Relaxed crystal structures

CoSn2 (Fm-3m), relaxed in r2SCAN:
{"group": "Fm-3m", "cell": {"a": 6.141}, "sites": [["Co", "4a", 0, 0, 0], ["Sn", "8c", 0.25, 0.25, 0.25]]}

Cu7Sn (Fm-3m), relaxed in r2SCAN:
{"group": "Fm-3m", "cell": {"a": 7.422}, "sites": [["Sn", "4a", 0, 0, 0], ["Cu", "4b", 0.5, 0.5, 0.5], ["Cu", "24d", 0, 0.25, 0.25]]}

ZrCuSn (F-43m), relaxed in PBE:
{"group": "F-43m", "cell": {"a": 6.24}, "sites": [["Zr", "4a", 0, 0, 0], ["Sn", "4b", 0.5, 0.5, 0.5], ["Cu", "4c", 0.25, 0.25, 0.25]]}

Zr2Cu (I4/mmm), relaxed in PBE:
{"group": "I4/mmm", "cell": {"a": 3.231, "c": 11.205}, "sites": [["Cu", "2a", 0, 0, 0], ["Zr", "4e", 0, 0, 0.3458]]}

ZrCu2 (I4/mmm), relaxed in PBE:
{"group": "I4/mmm", "cell": {"a": 3.31, "c": 8.548}, "sites": [["Zr", "2a", 0, 0, 0], ["Cu", "4e", 0, 0, 0.3201]]}

ZrCu4Sn (F-43m), relaxed in r2SCAN:
{"group": "F-43m", "cell": {"a": 7.075}, "sites": [["Zr", "4a", 0, 0, 0], ["Sn", "4c", 0.25, 0.25, 0.25], ["Cu", "16e", 0.6257, 0.6257, 0.6257]]}

Cu5Sn (R32), relaxed in PBE:
{"group": "R32", "cell": {"a": 4.67, "c": 13.039}, "sites": [["Sn", "3a", 0, 0, 0], ["Cu", "6c", 0, 0, 0.3317], ["Cu", "9e", 0.3215, 0, 0.5]]}
